Relaxed structures from a DFT study of N(CH3)2 adsorbed on Al-terminated γ-TiAl(110)

They can include metastable forms and reference structures, such as a clean host or a free molecule. Learned potentials proposed many of the starting structures, and made any amorphous part.

A slab (Al48C2H6NTi36), relaxed in rev-vdW-DF2 with the first 48 atoms held:
93
Lattice="12.1905 0 0 -4.0635 11.2331 0 0 0 25" pbc="T T F"
Al 0 1.404 6
Al 4.064 1.404 6
Al 8.127 1.404 6
Al 0 4.212 6
Al 4.064 4.212 6
Al 8.127 4.212 6
Al 0 7.021 6
Al 4.064 7.021 6
Al 8.127 7.021 6
Al 0 9.829 6
Al 4.064 9.829 6
Al 8.127 9.829 6
Ti 2.032 0 7.404
Ti 6.095 0 7.404
Ti 10.159 0 7.404
Ti 2.032 2.808 7.404
Ti 6.095 2.808 7.404
Ti 10.159 2.808 7.404
Ti -2.032 5.617 7.404
Ti 2.032 5.617 7.404
Ti 6.095 5.617 7.404
Ti -2.032 8.425 7.404
Ti 2.032 8.425 7.404
Ti 6.095 8.425 7.404
Al 0 1.404 8.808
Al 4.064 1.404 8.808
Al 8.127 1.404 8.808
Al 0 4.212 8.808
Al 4.064 4.212 8.808
Al 8.127 4.212 8.808
Al 0 7.021 8.808
Al 4.064 7.021 8.808
Al 8.127 7.021 8.808
Al 0 9.829 8.808
Al 4.064 9.829 8.808
Al 8.127 9.829 8.808
Ti 2.032 0 10.212
Ti 6.095 0 10.212
Ti 10.159 0 10.212
Ti 2.032 2.808 10.212
Ti 6.095 2.808 10.212
Ti 10.159 2.808 10.212
Ti -2.032 5.617 10.212
Ti 2.032 5.617 10.212
Ti 6.095 5.617 10.212
Ti -2.032 8.425 10.212
Ti 2.032 8.425 10.212
Ti 6.095 8.425 10.212
Al 4.078 1.391 11.614
Al 8.111 1.39 11.614
Al 4.08 4.227 11.614
Al 8.112 4.226 11.614
Al -0.004 7.004 11.647
Al 4.063 7.025 11.634
Al 8.13 7.03 11.634
Al -0.003 9.819 11.634
Al 4.064 9.824 11.634
Al 8.131 9.845 11.647
Al 0.003 1.419 11.655
Al -0.002 4.198 11.655
Ti 2.139 2.81 12.971
Ti 6.095 2.808 13.027
Ti 10.052 2.806 12.972
Ti 6.1 5.637 13.031
Ti -2.031 8.424 13.049
Ti 2.026 8.414 13.05
Ti 6.101 8.436 13.05
Ti 2.027 11.212 13.031
Ti 2.044 0.01 13.06
Ti 10.153 0.014 13.061
Ti 2.037 5.602 13.061
Ti 10.148 5.605 13.061
Al 4.086 1.397 14.353
Al 8.102 1.393 14.35
Al 4.088 4.222 14.35
Al 8.105 4.22 14.353
Al -0.007 7.007 14.383
Al 4.07 7.025 14.363
Al 8.125 7.028 14.368
Al 0.002 9.821 14.368
Al 4.057 9.825 14.363
Al 8.135 9.842 14.382
Al 0.004 1.396 14.452
Al -0.003 4.219 14.454
N 0.001 2.806 15.896
H 2.112 2.815 16.167
H 10.081 2.797 16.168
C 1.198 2.807 16.774
C 10.995 2.799 16.774
H 1.206 1.908 17.415
H 10.996 1.901 17.417
H -1.202 3.693 17.423
H 1.198 3.7 17.424

A slab (Al48C2H6NTi36), relaxed in rev-vdW-DF2 with the first 48 atoms held:
93
Lattice="12.1905 0 0 -4.0635 11.2331 0 0 0 25" pbc="T T F"
Al 0 1.404 6
Al 4.064 1.404 6
Al 8.127 1.404 6
Al 0 4.212 6
Al 4.064 4.212 6
Al 8.127 4.212 6
Al 0 7.021 6
Al 4.064 7.021 6
Al 8.127 7.021 6
Al 0 9.829 6
Al 4.064 9.829 6
Al 8.127 9.829 6
Ti 2.032 0 7.404
Ti 6.095 0 7.404
Ti 10.159 0 7.404
Ti 2.032 2.808 7.404
Ti 6.095 2.808 7.404
Ti 10.159 2.808 7.404
Ti -2.032 5.617 7.404
Ti 2.032 5.617 7.404
Ti 6.095 5.617 7.404
Ti -2.032 8.425 7.404
Ti 2.032 8.425 7.404
Ti 6.095 8.425 7.404
Al 0 1.404 8.808
Al 4.064 1.404 8.808
Al 8.127 1.404 8.808
Al 0 4.212 8.808
Al 4.064 4.212 8.808
Al 8.127 4.212 8.808
Al 0 7.021 8.808
Al 4.064 7.021 8.808
Al 8.127 7.021 8.808
Al 0 9.829 8.808
Al 4.064 9.829 8.808
Al 8.127 9.829 8.808
Ti 2.032 0 10.212
Ti 6.095 0 10.212
Ti 10.159 0 10.212
Ti 2.032 2.808 10.212
Ti 6.095 2.808 10.212
Ti 10.159 2.808 10.212
Ti -2.032 5.617 10.212
Ti 2.032 5.617 10.212
Ti 6.095 5.617 10.212
Ti -2.032 8.425 10.212
Ti 2.032 8.425 10.212
Ti 6.095 8.425 10.212
Al 0.004 1.415 11.638
Al 4.062 1.394 11.623
Al 8.127 1.41 11.638
Al 0.009 4.213 11.644
Al 4.064 4.213 11.633
Al 8.118 4.212 11.643
Al 0 7.015 11.638
Al 4.065 7.032 11.623
Al 8.123 7.01 11.638
Al -0.005 9.825 11.634
Al 4.068 9.834 11.634
Al 8.127 9.829 11.632
Ti 2.019 -0.001 13.04
Ti 10.169 0.013 13.047
Ti 6.054 2.802 13.05
Ti 2.073 5.623 13.05
Ti -2.042 8.413 13.047
Ti 2.028 8.43 13.04
Ti 6.109 8.427 13.04
Ti 2.036 11.229 13.04
Ti 2.067 2.812 13.051
Ti 10.161 2.82 13.064
Ti 6.061 5.614 13.05
Ti 10.157 5.606 13.064
Al 4.068 1.361 14.345
Al 4.06 7.065 14.344
Al 0.013 1.418 14.37
Al 8.119 1.409 14.363
Al 0.048 4.216 14.376
Al 8.079 4.209 14.376
Al 0.008 7.016 14.363
Al 8.114 7.008 14.37
Al -0.009 9.821 14.359
Al 4.073 9.838 14.358
Al 8.127 9.829 14.369
Al 4.065 4.214 14.669
N 4.066 4.218 16.507
H 5.778 3.003 16.676
H 2.358 5.438 16.676
C 5.051 3.527 17.314
C 3.082 4.908 17.314
H 4.579 2.779 17.983
H 2.517 4.202 17.957
H 5.61 4.233 17.961
H 3.555 5.652 17.988
